Relaxed structures: P63/mmc Cr2AlC(10-10) on P42/mnm RuO2(100)

2 cells of Cr2AlC(10-10) on 5 of RuO2(100), with [1-210] along [01-1]; the film is strained by +2.6% and −4.9% in the plane and +1.4% along its normal. The learned potential PET-MAD placed the film on the substrate, for up to three pairs of terminations. DFT then relaxed up to 6 Å on each side of the interface, with the rest of the substrate held and the rest of the film rigid, and the same atoms of each slab alone.

The strained slab of P63/mmc Cr2AlC(10-10) alone (20 Al, 20 C and 40 Cr atoms), relaxed in r2SCAN+rVV10:
80
Lattice="3.1103 4.4686 0 -9.3307 8.9371 0 0 0 25.92" pbc="T T F"
Al -8.013 8.996 6.443
Al -6.458 11.23 6.443
Cr 0.365 2.228 7.459
Cr 1.92 4.462 7.459
Cr -7.059 6.827 7.458
Cr -5.504 9.061 7.458
C -1.432 1.787 7.922
C 0.123 4.021 7.922
C -5.262 7.266 7.92
C -3.707 9.501 7.92
Cr -1.452 3.425 8.883
Cr -5.242 5.629 8.88
Cr 0.103 5.659 8.883
Cr -3.687 7.863 8.88
Al -7.235 10.113 8.919
Al -5.68 12.347 8.919
Al -2.569 5.644 9.529
Al -1.014 7.878 9.529
Cr -0.502 1.144 9.712
Cr 1.053 3.378 9.712
Cr -6.192 7.91 9.71
Cr -4.637 10.144 9.71
C -0.653 2.872 10.512
C 0.903 5.106 10.512
C -6.042 6.181 10.509
C -4.487 8.416 10.509
Al -8.012 8.997 11.317
Al -6.457 11.231 11.317
Cr -2.327 2.346 11.354
Cr -0.772 4.581 11.354
Cr -4.368 6.707 11.351
Cr -2.813 8.941 11.351
Cr 0.271 2.25 12.135
Al -3.347 4.528 12.138
Cr 1.826 4.485 12.135
Cr -6.966 6.803 12.131
Al -1.792 6.762 12.138
Cr -5.411 9.037 12.131
C -1.406 1.733 12.967
C 0.149 3.967 12.967
C -5.291 7.32 12.965
C -3.736 9.555 12.965
Cr -1.539 3.452 13.78
Cr -5.158 5.604 13.777
Cr 0.016 5.687 13.78
Cr -3.603 7.838 13.777
Al -7.23 10.116 13.75
Al -5.675 12.351 13.75
Cr -0.483 1.117 14.567
Cr 1.073 3.351 14.567
Al -2.564 5.646 14.601
Cr -6.213 7.94 14.562
Al -1.009 7.88 14.601
Cr -4.657 10.175 14.562
C -0.61 2.832 15.405
C 0.946 5.066 15.405
C -6.083 6.225 15.405
C -4.528 8.46 15.405
Cr -2.3 2.322 16.24
Cr -0.745 4.556 16.24
Cr -4.386 6.734 16.23
Cr -2.831 8.968 16.23
Al -8.01 8.998 16.334
Al -6.455 11.232 16.334
Cr 0.214 2.259 16.996
Al -3.338 4.528 16.998
Cr 1.769 4.493 16.996
Cr -6.901 6.799 17
Al -1.783 6.763 16.998
Cr -5.346 9.033 17
C -1.353 1.651 17.974
C 0.202 3.885 17.974
C -5.329 7.402 17.97
C -3.774 9.636 17.97
Cr -1.596 3.447 18.434
Cr -5.084 5.605 18.429
Cr -0.041 5.681 18.434
Cr -3.529 7.84 18.429
Al -2.567 5.646 19.359
Al -1.011 7.881 19.359
